Relaxed structures: Pt(111) on ZrSiO4(101) (zircon structure)

The metal film is strained to fit the substrate, and the learned potential PET-MAD placed it. DFT then relaxed the substrate's upper half and the film's two nearest planes, with the rest of the film rigid.

The strained film alone (56 Pt atoms), relaxed in r2SCAN+rVV10:
56
Lattice="5.5476 0 0 0.7091 15.924 0 0 0 27.9659" pbc="T T F"
Pt 2.258 0.354 15.323
Pt 5.032 0.354 15.323
Pt 0.774 2.63 15.323
Pt 3.55 2.628 15.322
Pt 2.066 4.903 15.322
Pt 4.839 4.905 15.323
Pt 0.582 7.179 15.325
Pt 3.354 7.18 15.323
Pt 1.868 9.457 15.327
Pt 4.644 9.454 15.326
Pt 3.163 11.729 15.322
Pt 5.936 11.73 15.321
Pt 1.678 14.003 15.323
Pt 4.453 14.003 15.323
Pt 2.698 1.606 17.728
Pt 5.472 1.606 17.728
Pt 1.216 3.881 17.728
Pt 3.99 3.88 17.727
Pt 2.507 6.156 17.729
Pt 5.28 6.155 17.729
Pt 1.023 8.43 17.73
Pt 3.797 8.431 17.727
Pt 2.313 10.706 17.728
Pt 5.088 10.706 17.728
Pt 0.829 12.982 17.727
Pt 3.602 12.981 17.729
Pt 2.117 15.254 17.729
Pt 4.891 15.256 17.728
Pt 1.853 0.571 20.095
Pt 4.627 0.571 20.095
Pt 0.369 2.846 20.095
Pt 3.143 2.846 20.095
Pt 1.659 5.121 20.095
Pt 4.433 5.121 20.095
Pt 2.949 7.396 20.095
Pt 5.723 7.396 20.095
Pt 1.466 9.671 20.095
Pt 4.239 9.671 20.095
Pt 2.756 11.945 20.095
Pt 5.529 11.945 20.095
Pt 1.272 14.22 20.095
Pt 4.046 14.22 20.095
Pt 1.788 2.088 22.361
Pt 4.562 2.088 22.361
Pt 0.305 4.363 22.361
Pt 3.078 4.363 22.361
Pt 1.595 6.637 22.361
Pt 4.369 6.637 22.361
Pt 2.885 8.912 22.361
Pt 5.659 8.912 22.361
Pt 1.401 11.187 22.361
Pt 4.175 11.187 22.361
Pt 2.691 13.462 22.361
Pt 5.465 13.462 22.361
Pt 1.207 15.737 22.361
Pt 3.981 15.737 22.361

The substrate's slab alone (48 O, 12 Si and 12 Zr atoms), relaxed in r2SCAN+rVV10:
72
Lattice="5.5476 0 0 0.7091 15.924 0 0 0 27.9659" pbc="T T F"
O 4.968 -0.001 5.5
O 1.8 3.21 5.5
O 3.356 5.307 5.5
O 5.735 8.518 5.5
O 1.743 10.615 5.5
O 4.122 13.826 5.5
Zr 0.808 1.458 5.588
Zr 4.743 6.766 5.588
Zr 3.13 12.074 5.588
O 4.733 2.661 5.89
O 3.12 7.969 5.89
O 1.507 13.277 5.89
Si 2.102 4.612 6.243
Si 0.489 9.92 6.243
Si 4.424 15.228 6.243
O 2.374 0.297 6.271
O 0.762 5.605 6.271
O 4.696 10.913 6.271
Si 4.793 2.615 7.475
Si 3.18 7.924 7.475
Si 1.567 13.232 7.475
O 0.576 1.629 7.636
O 4.511 6.937 7.636
O 2.898 12.245 7.636
O 2.226 4.519 7.909
O 0.613 9.827 7.909
O 4.548 15.135 7.909
O 3.516 2.037 8.271
O 4.976 4.005 8.271
O 1.903 7.345 8.271
O 3.363 9.313 8.271
O 5.838 12.653 8.271
O 1.75 14.621 8.271
Zr 2.096 0.502 8.592
Zr 0.483 5.811 8.592
Zr 4.418 11.118 8.592
Zr 3.175 3.815 9.66
Zr 1.562 9.123 9.66
Zr 5.497 14.431 9.66
O 0.327 0.287 9.989
O 1.787 2.258 9.989
O 4.261 5.596 9.989
O 5.722 7.566 9.989
O 2.648 10.903 9.989
O 4.109 12.874 9.989
O 1.461 5.085 10.377
O 5.396 10.393 10.377
O 3.783 15.701 10.377
O 4.717 2.672 10.63
O 3.104 7.98 10.63
O 1.491 13.288 10.63
Si 0.501 1.685 10.777
Si 4.436 6.993 10.777
Si 2.823 12.301 10.777
O 2.923 4.001 12.004
O 1.31 9.309 12.004
O 5.245 14.617 12.004
Si 1.589 4.991 12.053
Si 5.523 10.299 12.053
Si 3.91 15.607 12.053
O 0.568 1.635 12.363
O 4.503 6.943 12.363
O 2.89 12.251 12.363
Zr 4.494 2.837 12.671
Zr 2.881 8.145 12.671
Zr 1.268 13.453 12.671
O 3.501 1.086 12.787
O 0.333 4.296 12.787
O 1.888 6.394 12.787
O 4.267 9.604 12.787
O 5.823 11.702 12.787
O 2.655 14.912 12.787

The strained film alone (56 Pt atoms), relaxed in r2SCAN+rVV10:
56
Lattice="5.5476 0 0 0.7091 15.924 0 0 0 27.9659" pbc="T T F"
Pt 1.967 0.958 14.763
Pt 4.741 0.958 14.763
Pt 0.483 3.233 14.763
Pt 3.257 3.233 14.763
Pt 1.773 5.508 14.763
Pt 4.547 5.508 14.763
Pt 3.063 7.783 14.763
Pt 5.837 7.783 14.763
Pt 1.579 10.058 14.763
Pt 4.353 10.058 14.763
Pt 2.869 12.332 14.763
Pt 5.643 12.332 14.763
Pt 1.386 14.607 14.763
Pt 4.159 14.607 14.763
Pt 2.369 2.247 17.147
Pt 5.143 2.247 17.147
Pt 0.886 4.522 17.147
Pt 3.659 4.522 17.147
Pt 2.176 6.797 17.147
Pt 4.949 6.797 17.147
Pt 0.692 9.072 17.147
Pt 3.466 9.072 17.147
Pt 1.982 11.347 17.147
Pt 4.756 11.347 17.147
Pt 3.272 13.622 17.147
Pt 6.046 13.622 17.147
Pt 1.788 15.896 17.147
Pt 4.562 15.896 17.147
Pt 1.486 1.241 19.509
Pt 4.26 1.241 19.509
Pt 2.776 3.516 19.509
Pt 5.55 3.516 19.509
Pt 1.292 5.791 19.509
Pt 4.066 5.791 19.509
Pt 2.582 8.066 19.509
Pt 5.356 8.066 19.509
Pt 1.099 10.34 19.509
Pt 3.873 10.34 19.509
Pt 2.389 12.615 19.509
Pt 5.163 12.615 19.509
Pt 0.905 14.89 19.509
Pt 3.679 14.89 19.509
Pt 0.131 0.483 21.776
Pt 2.905 0.483 21.776
Pt 1.422 2.758 21.776
Pt 4.195 2.758 21.776
Pt 2.712 5.032 21.776
Pt 5.485 5.032 21.776
Pt 1.228 7.307 21.776
Pt 4.002 7.307 21.776
Pt 2.518 9.582 21.776
Pt 5.292 9.582 21.776
Pt 1.034 11.857 21.776
Pt 3.808 11.857 21.776
Pt 2.324 14.132 21.776
Pt 5.098 14.132 21.776
